Relaxed surfaces of Ni5Pt3 (R-3m)

Miller indices refer to the conventional cell with roughly a = 5.3 Å, c = 12.7 Å. A slab's termination, or an adsorbate's site, needn't be the most stable one. Unless it was free, the lattice is the bulk crystal's, which may come from another functional.

A (10-11) slab (10 Ni and 6 Pt atoms, net moment 9.2 μB), relaxed in RPBE with the first 8 atoms held:
16
Lattice="5.2699 0 0 -2.5456 4.6143 0 0 0 20.764" pbc="T T F"
Pt 3.992 0.755 5.808
Ni 1.396 0.704 5.935
Ni 0.088 3.06 5.922
Ni 2.782 3.052 5.935
Pt 0.089 1.503 8.041
Ni 2.724 1.503 8.041
Ni -1.183 3.81 8.041
Pt 1.451 3.81 8.041
Ni -1.194 2.266 10.194
Pt 1.447 2.257 10.218
Ni -2.458 4.562 10.207
Ni 0.164 4.565 10.194
Ni 4.078 0.704 12.279
Ni 0.16 3.017 12.328
Pt 1.45 0.683 12.402
Pt 2.826 3.015 12.402

A (10-11) slab with H added as an adsorbate (1 H, 10 Ni and 6 Pt atoms, net moment 9.4 μB), relaxed in RPBE with the first 8 atoms held:
17
Lattice="5.2699 0 0 -2.5456 4.6143 0 0 0 20.764" pbc="T T F"
Pt 1.454 0.681 5.851
Ni 0.167 3.013 5.922
Pt 2.831 3.012 5.851
Ni 4.083 0.701 5.965
Ni -1.183 2.254 8.041
Pt 1.451 2.254 8.041
Ni -2.456 4.562 8.041
Ni 0.179 4.562 8.041
Pt 0.098 1.491 10.202
Ni 2.746 1.492 10.202
Ni -1.166 3.8 10.162
Pt 1.466 3.801 10.238
Ni 1.426 0.706 12.284
Ni 0.117 3.069 12.339
Ni 2.802 3.065 12.329
Pt 4.023 0.736 12.472
H -1.16 2.289 13.316

A (10-11) slab with H added as an adsorbate (1 H, 10 Ni and 6 Pt atoms, net moment 9 μB), relaxed in RPBE with the first 8 atoms held:
17
Lattice="5.2699 0 0 -2.5456 4.6143 0 0 0 20.764" pbc="T T F"
Pt 1.454 0.681 5.851
Ni 0.167 3.013 5.922
Pt 2.831 3.012 5.851
Ni 4.083 0.701 5.965
Ni -1.183 2.254 8.041
Pt 1.451 2.254 8.041
Ni -2.456 4.562 8.041
Ni 0.179 4.562 8.041
Ni -1.179 3.807 10.149
Pt 0.088 1.499 10.21
Ni 2.731 1.498 10.21
Pt 1.454 3.812 10.21
Ni 1.388 0.717 12.34
Ni 0.079 3.064 12.338
Ni 2.766 3.051 12.341
Pt 3.985 0.758 12.422
H -1.187 3.813 13.17

A (10-11) slab with H added as an adsorbate (1 H, 10 Ni and 6 Pt atoms, net moment 9.5 μB), relaxed in RPBE with the first 8 atoms held:
17
Lattice="5.2699 0 0 -2.5456 4.6143 0 0 0 20.764" pbc="T T F"
Pt 1.454 0.681 5.851
Ni 0.167 3.013 5.922
Pt 2.831 3.012 5.851
Ni 4.083 0.701 5.965
Ni -1.183 2.254 8.041
Pt 1.451 2.254 8.041
Ni -2.456 4.562 8.041
Ni 0.179 4.562 8.041
Pt 0.088 1.496 10.216
Ni 2.73 1.499 10.205
Ni -1.181 3.809 10.171
Pt 1.457 3.814 10.216
Ni 1.337 0.725 12.35
Ni 0.05 3.082 12.301
Ni 2.735 3.093 12.35
Pt 3.959 0.774 12.477
H 2.65 1.547 13.326

A (10-11) slab with OH added as an adsorbate (1 H, 10 Ni, 1 O and 6 Pt atoms, net moment 10.1 μB), relaxed in RPBE with the first 8 atoms held:
18
Lattice="5.2699 0 0 -2.5456 4.6143 0 0 0 20.764" pbc="T T F"
Pt 1.454 0.681 5.851
Ni 0.167 3.013 5.922
Pt 2.831 3.012 5.851
Ni 4.083 0.701 5.965
Ni -1.183 2.254 8.041
Pt 1.451 2.254 8.041
Ni -2.456 4.562 8.041
Ni 0.179 4.562 8.041
Pt 0.091 1.502 10.204
Ni 2.725 1.503 10.202
Pt 1.453 3.809 10.204
Ni -1.186 3.811 10.264
Ni 1.36 0.641 12.402
Pt 3.964 0.771 12.382
Ni 0.011 3.105 12.393
Ni 2.82 3.114 12.401
O 1.407 2.281 13.58
H 1.392 2.29 14.55

A (10-11) slab with OH added as an adsorbate (1 H, 10 Ni, 1 O and 6 Pt atoms, net moment 9.8 μB), relaxed in RPBE with the first 8 atoms held:
18
Lattice="5.2699 0 0 -2.5456 4.6143 0 0 0 20.764" pbc="T T F"
Pt 1.454 0.681 5.851
Ni 0.167 3.013 5.922
Pt 2.831 3.012 5.851
Ni 4.083 0.701 5.965
Ni -1.183 2.254 8.041
Pt 1.451 2.254 8.041
Ni -2.456 4.562 8.041
Ni 0.179 4.562 8.041
Ni -1.169 3.802 10.147
Pt 0.108 1.493 10.213
Ni 2.739 1.494 10.219
Pt 1.469 3.8 10.213
Ni 1.385 0.756 12.382
Pt 3.986 0.758 12.399
Ni 0.114 3.044 12.369
Ni 2.732 3.037 12.381
O -1.189 3.813 13.681
H -1.127 3.776 14.649

A (10-11) slab with OH added as an adsorbate (1 H, 10 Ni, 1 O and 6 Pt atoms, net moment 9.6 μB), relaxed in RPBE with the first 8 atoms held:
18
Lattice="5.2699 0 0 -2.5456 4.6143 0 0 0 20.764" pbc="T T F"
Pt 1.454 0.681 5.851
Ni 0.167 3.013 5.922
Pt 2.831 3.012 5.851
Ni 4.083 0.701 5.965
Ni -1.183 2.254 8.041
Pt 1.451 2.254 8.041
Ni -2.456 4.562 8.041
Ni 0.179 4.562 8.041
Pt 0.084 1.477 10.182
Ni 2.75 1.472 10.185
Ni -1.166 3.788 10.162
Pt 1.474 3.759 10.26
Ni 1.435 0.8 12.23
Pt 4.017 0.711 12.402
Ni 0.102 3.091 12.418
Ni 2.823 3.082 12.425
O -1.161 3.102 13.926
H -1.171 3.944 14.418
